Relaxed structures from a DFT study of the asymmetric 55.9° tilt grain boundary about [110], (-1 1 11)/(-7 7 5) in CsCl-type RuAl

They can include metastable forms and reference structures, such as a clean host or a free molecule. Learned potentials proposed many of the starting structures, and made any amorphous part.

A form of the boundary (177 Al and 177 Ru atoms), relaxed in r2SCAN:
354
Lattice="4.2186 0 0.0013 2.1093 23.3935 0.013 -0.0039 -3.4869 48.2739" pbc="T T T"
Ru 3.164 22.351 0.142
Al 1.054 9.605 0.271
Ru 5.273 20.272 0.414
Al 3.164 7.504 0.537
Ru 3.164 18.179 0.679
Al 1.055 5.41 0.797
Ru 5.273 16.077 0.939
Al 3.164 3.311 1.068
Ru 3.164 13.984 1.202
Al 1.055 1.218 1.353
Ru 5.272 11.888 1.48
Al 5.273 22.541 1.631
Ru 3.164 9.798 1.748
Al 3.164 20.459 1.9
Ru 1.055 7.702 2.009
Al 5.274 18.373 2.154
Ru 3.165 5.599 2.269
Al 3.164 16.277 2.412
Ru 1.055 3.502 2.543
Al 5.274 14.171 2.68
Ru 3.165 1.409 2.838
Al 3.163 12.074 2.953
Ru 3.164 22.717 3.138
Al 1.055 9.981 3.229
Ru 5.274 20.644 3.397
Al 3.164 7.909 3.478
Ru 3.165 18.565 3.642
Al 1.057 5.801 3.738
Ru 5.273 16.476 3.881
Al 3.165 3.689 4.014
Ru 3.164 14.366 4.133
Al 1.057 1.58 4.321
Ru 5.273 12.254 4.426
Al 5.274 22.892 4.628
Ru 3.165 10.174 4.72
Al 3.165 20.828 4.896
Ru 1.055 8.087 4.976
Al 5.274 18.767 5.134
Ru 3.167 6.028 5.194
Al 3.164 16.67 5.352
Ru 1.055 3.88 5.451
Al 5.274 14.55 5.59
Ru 3.167 1.752 5.798
Al 3.164 12.441 5.871
Ru 1.056 -0.33 6.152
Al 1.056 10.309 6.225
Ru 5.276 21.029 6.44
Al 3.164 8.312 6.479
Ru 3.164 18.955 6.636
Al 1.058 6.203 6.663
Al 3.164 4.146 6.829
Ru 5.274 16.842 6.804
Ru 3.166 14.731 7.035
Al 1.059 1.892 7.259
Ru 5.274 12.591 7.331
Al 3.165 -0.114 7.766
Ru 3.166 10.586 7.76
Ru 1.056 8.45 8.045
Al 3.166 21.251 7.976
Al 5.275 19.045 8.126
Ru 3.168 6.394 8.157
Ru 1.056 4.197 8.284
Al 3.165 16.973 8.281
Al 5.275 14.894 8.425
Ru 3.168 2.295 8.561
Al 3.165 12.87 8.658
Al 1.056 10.717 9.314
Ru 1.056 0.279 9.472
Al 3.165 8.754 9.466
Ru 5.276 21.337 9.455
Al 3.165 4.429 9.636
Al 1.058 6.336 9.569
Ru 3.166 19.219 9.612
Ru 5.275 16.98 9.766
Ru 3.166 14.902 10.05
Al 3.165 1.507 10.725
Al 5.276 13.412 10.72
Ru 1.056 3.055 10.859
Ru 3.167 6.634 10.932
Ru 3.169 11.786 10.864
Al 3.167 21.456 10.95
Al 5.275 19.145 10.975
Ru 1.057 8.398 11.127
Al 3.165 17.116 11.099
Ru 3.166 -0.671 11.686
Ru 3.166 9.424 12.049
Al 3.166 4.366 12.123
Al 1.057 0.776 12.314
Al 3.166 14.126 12.329
Ru 1.057 5.934 12.415
Ru 5.275 15.661 12.401
Al 1.057 10.836 12.454
Ru 3.166 19.273 12.456
Ru 3.166 2.111 13.089
Al 5.275 20.659 13.143
Al 3.166 7.113 13.411
Ru 3.167 11.915 13.472
Ru 3.166 21.937 13.59
Al 1.058 3.494 13.668
Al 3.166 16.954 13.663
Ru 1.057 8.493 13.815
Al 5.276 13.455 14.037
Ru 5.275 18.335 14.103
Al 3.166 -0.144 14.324
Ru 3.167 4.805 14.492
Al 3.166 9.698 14.661
Ru 3.167 14.7 14.686
Ru 1.056 1.209 14.923
Al 3.166 19.676 14.983
Al 1.058 6.179 15.086
Ru 5.275 11.134 15.148
Al 5.276 16.064 15.322
Ru 5.276 21.009 15.593
Al 3.166 2.511 15.666
Ru 3.168 7.488 15.845
Al 3.166 12.459 16.004
Ru 3.167 17.369 16.101
Al 1.057 -1.05 16.187
Ru 1.057 3.881 16.288
Al 1.058 8.863 16.452
Ru 5.276 13.801 16.587
Al 5.276 18.703 16.713
Ru 3.167 0.255 16.881
Al 3.167 5.195 17.033
Ru 3.167 10.167 17.151
Al 3.167 15.091 17.282
Al 1.058 1.603 17.502
Ru 3.166 20.049 17.455
Ru 1.057 6.558 17.664
Al 5.277 11.507 17.771
Ru 5.276 16.436 17.937
Al 5.276 21.382 18.121
Ru 3.168 2.92 18.219
Al 3.167 7.887 18.378
Ru 3.168 12.821 18.512
Al 3.167 17.758 18.643
Ru 1.058 -0.675 18.757
Al 1.059 4.268 18.86
Ru 1.058 9.221 19.018
Al 5.277 14.156 19.151
Ru 5.276 19.091 19.301
Al 3.167 0.646 19.434
Ru 3.169 5.592 19.568
Al 3.167 10.533 19.701
Ru 3.168 15.479 19.843
Al 3.167 20.432 19.989
Ru 1.058 1.985 20.083
Al 1.06 6.931 20.223
Ru 5.277 11.869 20.364
Al 5.277 16.811 20.504
Ru 5.277 21.761 20.653
Al 3.168 3.309 20.772
Ru 3.169 8.253 20.918
Al 3.168 13.198 21.059
Ru 3.168 18.141 21.188
Al 1.059 -0.297 21.309
Ru 1.059 4.644 21.434
Al 1.06 9.587 21.578
Ru 5.277 14.53 21.718
Al 5.277 19.475 21.855
Ru 3.169 1.03 21.982
Al 3.169 5.97 22.119
Ru 3.17 10.913 22.255
Al 3.168 15.86 22.396
Ru 3.169 20.809 22.528
Al 1.06 2.362 22.646
Ru 1.06 7.303 22.789
Al 5.278 12.248 22.926
Ru 5.278 17.191 23.067
Al 3.169 -1.255 23.2
Ru 3.17 3.69 23.325
Al 3.169 8.635 23.469
Ru 3.169 13.579 23.604
Al 3.169 18.525 23.74
Ru 1.06 0.08 23.864
Al 1.061 5.023 23.997
Ru 1.06 9.966 24.138
Al 5.278 14.909 24.278
Ru 5.279 19.852 24.411
Al 3.17 1.407 24.536
Ru 3.17 6.353 24.671
Al 3.17 11.297 24.807
Ru 3.169 16.242 24.951
Al 3.17 21.187 25.076
Ru 1.062 2.741 25.209
Al 1.061 7.684 25.35
Ru 5.28 12.629 25.487
Al 5.279 17.57 25.63
Ru 3.171 -0.877 25.748
Al 3.171 4.072 25.88
Ru 3.17 9.019 26.021
Al 3.171 13.962 26.157
Ru 3.17 18.902 26.293
Al 1.062 0.457 26.421
Ru 1.062 5.402 26.558
Al 5.279 10.345 26.697
Ru 5.28 15.288 26.842
Al 5.28 20.229 26.967
Ru 3.172 1.791 27.088
Al 3.172 6.734 27.217
Ru 3.17 11.679 27.358
Al 3.172 16.623 27.504
Ru 1.062 -1.829 27.622
Al 1.062 3.121 27.772
Ru 1.062 8.063 27.912
Al 5.28 13.001 28.052
Ru 5.281 17.947 28.193
Al 3.172 -0.5 28.286
Ru 3.172 4.453 28.433
Al 3.172 9.399 28.575
Ru 3.17 14.341 28.708
Al 3.172 19.286 28.842
Ru 1.063 0.841 28.975
Al 1.062 5.776 29.125
Ru 5.282 10.712 29.258
Al 5.28 15.664 29.416
Ru 5.282 20.607 29.519
Al 3.173 2.174 29.633
Ru 3.172 7.111 29.763
Al 3.173 12.045 29.897
Ru 3.171 17.012 30.057
Al 1.063 -1.45 30.155
Ru 1.064 3.496 30.339
Al 1.063 8.426 30.505
Ru 5.282 13.374 30.611
Ru 3.173 -0.117 30.82
Al 5.281 18.329 30.774
Al 3.173 4.841 30.994
Ru 3.172 9.765 31.125
Al 3.173 14.737 31.243
Ru 3.172 19.677 31.394
Al 1.064 1.23 31.563
Ru 1.064 6.131 31.689
Al 5.281 11.069 31.824
Ru 5.282 16.051 31.988
Al 5.282 20.982 32.089
Ru 3.173 2.563 32.175
Al 3.173 7.473 32.272
Ru 3.172 12.444 32.431
Al 3.173 17.421 32.61
Ru 1.064 -1.077 32.683
Al 1.063 3.868 32.954
Ru 1.064 8.798 33.128
Al 5.281 13.753 33.189
Al 3.173 0.256 33.293
Ru 5.283 18.723 33.353
Ru 3.173 5.232 33.59
Al 3.173 10.234 33.615
Ru 3.172 15.127 33.784
Al 3.174 20.076 33.951
Ru 1.065 1.597 34.172
Al 1.063 6.478 34.239
Ru 5.282 11.439 34.461
Al 3.174 2.978 34.613
Al 5.282 16.438 34.607
Ru 3.174 -2.005 34.686
Ru 3.173 8.017 34.803
Al 3.173 12.819 34.865
Al 1.065 -0.727 35.132
Ru 3.173 17.821 35.187
Ru 3.174 0.659 35.82
Al 1.063 9.096 35.82
Ru 1.064 4.271 35.875
Al 3.173 5.806 35.947
Ru 5.282 13.998 35.861
Al 5.283 19.156 35.962
Ru 3.173 10.508 36.227
Al 3.173 15.566 36.153
Ru 3.173 20.603 36.59
Ru 5.283 11.534 37.149
Al 3.174 2.816 37.177
Al 3.173 -1.524 37.326
Al 1.064 0.787 37.301
Ru 3.173 13.298 37.344
Ru 3.171 8.146 37.411
Ru 5.284 16.877 37.417
Al 1.063 6.52 37.556
Al 3.174 18.425 37.551
Ru 3.173 5.03 38.225
Ru 1.065 2.952 38.509
Al 3.174 15.503 38.639
Ru 3.174 0.713 38.664
Al 5.282 13.596 38.706
Ru 1.063 -1.405 38.82
Al 3.174 11.178 38.81
Ru 5.283 19.653 38.804
Al 5.283 9.215 38.961
Al 3.175 7.062 39.618
Ru 3.171 17.637 39.715
Al 1.064 5.038 39.85
Al 3.174 2.959 39.995
Ru 5.284 15.735 39.992
Ru 3.172 13.538 40.119
Al 1.065 0.887 40.15
Ru 5.284 11.482 40.231
Al 3.173 -1.319 40.3
Ru 3.173 9.346 40.516
Al 3.174 20.046 40.51
Ru 1.065 7.341 40.945
Al 5.28 18.04 41.016
Ru 3.173 5.201 41.241
Al 3.175 15.786 41.447
Ru 1.065 3.09 41.472
Ru 3.175 0.977 41.64
Al 5.282 13.729 41.612
Ru 1.064 -1.097 41.836
Al 3.175 11.62 41.797
Al 5.283 9.623 42.051
Ru 5.283 20.262 42.124
Al 3.175 7.491 42.405
Ru 3.172 18.18 42.478
Al 1.065 5.382 42.686
Ru 5.284 16.052 42.825
Al 3.175 3.262 42.924
Al 1.065 1.165 43.142
Ru 3.173 13.904 43.082
Ru 5.285 11.845 43.3
Al 3.174 -0.896 43.38
Al 1.065 -2.96 43.648
Ru 3.174 9.759 43.556
Ru 1.066 7.678 43.85
Al 5.283 18.352 43.955
Ru 3.175 5.567 44.143
Al 3.175 16.243 44.262
Ru 1.066 3.456 44.394
Al 5.283 14.131 44.538
Ru 3.174 1.367 44.634
Al 3.176 12.023 44.797
Ru 1.065 -0.712 44.879
Al 5.284 9.951 45.046
Ru 3.175 -2.785 45.138
Al 3.176 7.858 45.323
Ru 3.175 18.523 45.438
Al 1.066 5.761 45.596
Ru 5.284 16.43 45.733
Al 3.175 3.655 45.864
Ru 3.174 14.333 46.006
Al 1.066 1.559 46.122
Ru 5.285 12.231 46.267
Al 3.175 -0.527 46.376
Ru 3.176 10.134 46.528
Al 1.066 -2.609 46.645
Ru 1.067 8.044 46.796
Al 5.284 18.714 46.923
Ru 3.175 5.948 47.073
Al 3.175 16.621 47.207
Ru 1.066 3.855 47.337
Al 5.284 14.522 47.479
Ru 3.176 1.753 47.597
Al 3.175 12.428 47.739
Ru 1.066 -0.34 47.861
Al 5.285 10.327 48.004
Ru 3.176 -2.419 48.133
Al 3.16 8.21 48.274
